Relaxed structures: amorphous Fe54Co18Ta18B10

A learned potential made each cell by melting and quenching, and DFT then relaxed it at 0 K.

A cell of the glass, with its volume free (10 B, 18 Co, 54 Fe and 18 Ta atoms), relaxed in r2SCAN:
100
Lattice="10.6687 0 0 0 10.6687 0 0 0 10.6687" pbc="T T T"
Ta 3.434 4.731 0.023
Fe 9.59 9.198 0.049
B 8.787 4.36 0.203
Fe 7.211 9.848 0.282
Fe 2.963 1.964 0.635
Ta 1.746 8.251 0.644
Fe 9.98 6.686 0.768
Fe 7.056 3.159 0.892
Ta 5.358 0.781 0.993
Co 4.174 9.149 1.019
Co 10.658 4.533 1.24
Fe 7.867 5.652 1.433
Ta 8.682 0.708 1.619
Fe 0.595 2.072 1.649
Fe 4.802 3.307 1.74
Fe 5.512 5.545 1.729
Co 3.68 6.994 1.852
Fe 2.555 10.588 1.946
Co 2.238 3.767 1.975
Fe 0.254 10.241 1.985
Co 5.882 7.954 2.106
Ta 8.352 8.209 2.36
Co 0.122 8.109 2.491
B 3.678 4.982 2.617
Ta 8.97 3.325 2.691
B 6.776 4.171 2.688
Ta 1.564 6.078 2.723
Co 6.943 10.236 3.015
Fe 6.383 2.036 3.072
Fe 9.662 5.835 3.217
Fe 4.643 10.476 3.253
Ta 3.1 1.976 3.488
Fe 2.873 8.541 3.525
Fe 7.045 6.185 3.609
Fe 10.494 1.241 3.697
Fe 0.627 3.586 3.703
Co 9.493 9.768 3.976
Fe 4.323 6.506 4.053
Ta 5.158 4.063 4.303
Fe 8.084 1.101 4.43
Fe 5.697 8.72 4.374
Fe 1.197 10.072 4.546
Fe 2.65 4.382 4.632
Fe 0.252 7.712 4.721
Fe 7.687 3.986 4.755
B 0.534 5.547 4.777
B 9.786 4.493 4.888
Fe 5.767 1.395 5.385
Fe 9.644 2.542 5.447
Fe 8.958 6.357 5.385
Fe 2.278 6.497 5.548
Co 7.662 9.617 5.462
Ta 3.534 10.515 5.513
Fe 1.375 1.767 5.563
Ta 6.623 6.995 5.995
Fe 4.108 7.942 6.046
Fe 9.991 0.142 6.079
Fe 0.783 4.018 6.268
Fe 4.401 5.476 6.39
Ta 3.62 2.798 6.49
Co 9.443 8.376 6.545
Co 1.677 8.675 6.452
Co 6.258 3.783 6.578
Fe 5.769 9.656 6.841
Fe 8.857 4.296 6.86
Fe 7.878 1.428 6.959
Ta 0.271 6.316 7.219
Fe 1.78 0.314 7.56
B 5.803 2.258 7.671
B 6.362 5.346 7.781
Fe 4.377 0.794 7.87
Fe 3.582 9.259 7.885
Ta 10.536 2.281 7.997
Fe 8.16 6.279 8.046
Fe 2.092 4.43 8.181
Co 10.318 9.913 8.22
Ta 3.047 6.776 8.289
Fe 5.643 7.267 8.286
Ta 7.804 9.085 8.338
Fe 4.677 4.355 8.463
Co 6.498 0.716 8.837
Fe 2.743 2.252 8.939
Ta 7.602 3.392 8.914
Fe 1.394 8.649 8.876
Co 10.032 4.681 9.161
Fe 9.903 7.46 9.184
Fe 8.856 0.64 9.331
Co 5.4 9.393 9.471
B 3.495 8.59 9.824
Fe 3.272 0.002 9.937
Fe 5.141 2.575 9.922
Co 6.311 5.327 9.976
B 8.495 5.818 10.008
Co 1.212 6.07 9.983
Ta 0.76 0.532 10.292
Fe 1.111 3.367 10.255
Fe 4.734 7.05 10.445
B 7.356 1.489 10.461
Fe 7.43 7.532 10.468
Fe 9.446 2.522 10.634

A cell of the glass, with its volume free (10 B, 18 Co, 54 Fe and 18 Ta atoms), relaxed in r2SCAN:
100
Lattice="10.6615 0 0 0 10.6615 0 0 0 10.6615" pbc="T T T"
Fe 9.472 5.319 0.057
Co 9.32 7.645 0.081
Fe 7.673 9.387 0.118
B 7.364 0.958 0.156
Fe 2.447 9.255 0.252
Fe 0.444 0.897 0.366
Co 6.905 4.491 0.403
Ta 5.37 8.287 0.36
Co 2.802 4.952 0.523
Fe 1 7.019 0.839
Fe 5.008 5.888 0.962
Co 10.261 9.334 1.278
B 7.421 2.36 1.37
Fe 7.417 6.639 1.406
B 2.298 0.313 1.515
Fe 4.264 1.33 1.626
Fe 2.179 2.504 1.613
Fe 4.694 3.677 1.638
Co 0.589 4.789 1.782
Fe 6.34 0.241 1.928
Fe 10.101 2.784 1.915
Fe 3.261 7.172 1.918
Ta 8.841 0.549 1.951
Fe 4.027 9.652 2.018
Fe 8.39 4.36 2.123
B 6.272 5.034 2.431
Fe 7.745 8.729 2.536
Ta 1.524 8.884 2.704
Fe 0.579 0.682 2.764
Ta 9.802 6.908 2.773
Fe 2.681 4.677 2.885
B 1.476 6.477 3.033
Fe 5.454 7.099 3.026
B 5.815 9.256 3.093
Fe 2.745 0.416 3.582
Ta 6.741 2.68 3.578
Fe 3.72 2.51 3.709
Fe 0.973 2.907 3.724
Fe 5.16 0.399 4.109
Fe 4.895 4.674 4.1
Ta 7.447 5.906 4.22
Co 9.529 1.511 4.256
Fe 9.22 3.907 4.279
Co 0.539 5.132 4.333
Fe 7.558 10.649 4.33
B 8.361 8.046 4.357
Ta 3.851 8.597 4.37
Ta 10.076 9.536 4.413
Co 3.017 6.152 4.659
Co 1.128 7.507 4.847
Fe 6.401 8.635 5.084
Co 2.452 3.751 5.301
B 8.112 2.219 5.493
Ta 1.044 1.001 5.606
Fe 9.661 6.977 5.627
Co 1.993 9.475 5.607
Fe 5.15 6.623 5.737
Fe 3.565 0.641 5.934
Fe 4.599 2.677 5.901
Fe 10.544 3.034 6.231
Ta 6.649 4.029 6.204
Co 8.367 8.888 6.248
Fe 6.376 1.012 6.328
Fe 9.051 4.866 6.514
Co 4.668 9.405 6.606
Ta 1.001 5.509 6.723
Ta 9.079 0.39 6.846
Fe 3.861 4.918 6.844
Ta 7.302 6.754 7.095
Ta 2.91 7.522 7.134
Fe 0.302 8.614 7.09
Fe 8.491 2.7 7.61
Ta 2.399 2.766 7.737
Fe 2.069 10.443 7.88
Co 5.448 2.964 8.085
Fe 4.449 0.89 8.229
Fe 5.188 7.42 8.241
Ta 6.564 9.535 8.283
Co 9.411 6.24 8.407
Fe 0.211 1.503 8.52
Fe 8.988 8.531 8.536
Fe 10.49 4.111 8.564
Fe 6.989 1.309 8.761
Co 7.669 4.535 8.807
Fe 2.332 5.042 8.86
B 1.953 8.546 8.926
Fe 3.9 9.302 9.004
Fe 0.761 6.937 9.126
Ta 4.967 5.142 9.192
Fe 9.015 0.227 9.557
Fe 0.284 9.515 9.568
Fe 7.216 6.841 9.697
Co 3.205 7.118 9.95
Co 2.575 0.859 9.992
Fe 3.59 2.933 10.091
Ta 8.948 2.678 10.28
B 0.9 5.217 10.346
Fe 5.309 0.131 10.392
Fe 1.013 3.177 10.362
Fe 5.904 2.479 10.551

A cell of the glass, with its volume free (10 B, 18 Co, 54 Fe and 18 Ta atoms), relaxed in r2SCAN:
100
Lattice="10.6777 0 0 0 10.6777 0 0 0 10.6777" pbc="T T T"
Co 10.302 1.442 0.22
Fe 2.061 5.168 0.324
Co 10.341 5.641 0.342
Ta 6.221 6.374 0.395
B 2.663 3.054 0.721
Ta 2.921 9.712 0.761
Fe 4.421 4.285 0.994
Fe 6.216 2.632 1.113
Co 0.674 3.449 1.066
Co 5.217 8.578 1.312
Fe 1.794 7.523 1.541
Co 0.281 9.84 1.565
Fe 3.861 1.561 1.665
Fe 9.095 3.432 1.653
Fe 1.372 1.342 1.818
Fe 10.153 7.637 1.798
Fe 8.442 6.042 2.011
Ta 7.791 8.565 2.036
Fe 9.161 0.639 2.061
Ta 6.351 0.355 2.237
Ta 3.615 6.178 2.427
Fe 6.694 4.486 2.475
Co 2.663 3.727 2.556
Fe 0.629 5.383 2.576
Fe 6.016 6.828 3.127
Fe 3.774 8.593 3.137
Fe 5.383 2.564 3.377
Fe 1.787 10.05 3.422
Fe 0.21 3.102 3.496
Fe 8.075 2.192 3.6
B 9.862 6.651 3.685
Co 9.896 9.016 3.792
Co 2.467 1.919 3.902
Co 8.87 4.628 3.856
Fe 10.587 0.8 4.047
Ta 1.384 7.471 4.006
Fe 8.071 10.406 4.026
Ta 4.241 0.227 4.169
Fe 5.994 8.945 4.168
Fe 4.904 4.82 4.317
B 7.066 5.494 4.309
Co 8.067 7.241 4.371
Co 2.317 4.854 4.54
Co 3.902 6.97 4.964
Fe 6.868 3.621 5.135
Fe 0.052 5.107 5.136
B 2.159 0.412 5.346
Fe 4.25 2.7 5.473
Fe 9.351 2.877 5.624
Fe 2.907 9.066 5.571
Ta 6.585 1.145 5.846
Fe 9.966 7.295 5.827
Fe 9.117 0.537 6.007
Ta 0.444 9.573 5.974
Ta 1.434 2.595 6.068
Ta 6.14 6.498 6.212
Fe 8.452 5.209 6.317
Co 5.089 8.98 6.335
Ta 7.701 9.08 6.272
Fe 1.754 6.948 6.374
Fe 3.587 4.908 6.539
B 1.472 4.94 6.556
Fe 3.965 0.461 6.767
Fe 5.759 4.022 7.179
Fe 3.901 7.051 7.445
Fe 1.685 0.484 7.473
Co 10.55 3.954 7.506
Co 3.565 2.583 7.722
Fe 8.557 7.325 7.696
B 0.328 7.601 7.731
B 2.105 4.043 7.827
Fe 8.017 3.245 7.966
Fe 7.814 0.315 8.231
Ta 10.063 1.346 8.189
Fe 9.891 9.352 8.169
Fe 5.716 1.811 8.29
Ta 2.595 8.929 8.323
Fe 5.668 10.077 8.268
Co 7.277 5.583 8.547
Fe 1.567 5.934 8.54
Fe 6.118 7.783 8.61
Fe 9.778 5.739 8.72
B 5.263 5.853 8.651
B 7.879 8.992 8.723
Co 3.661 4.712 9.07
Fe 3.476 0.469 9.241
Ta 1.658 2.535 9.437
Fe 5.913 3.93 9.63
Fe 9.921 3.548 9.781
Fe 1.012 10.572 9.824
B 4.672 9.195 9.939
Ta 0.606 7.947 10.078
Co 4.16 2.499 10.151
Ta 3.663 7.053 10.164
Ta 7.885 1.717 10.28
Fe 8.492 7.427 10.253
Fe 9.248 9.932 10.417
Fe 6.857 9.346 10.461
Fe 5.315 0.443 10.636
Fe 8.069 4.646 10.557
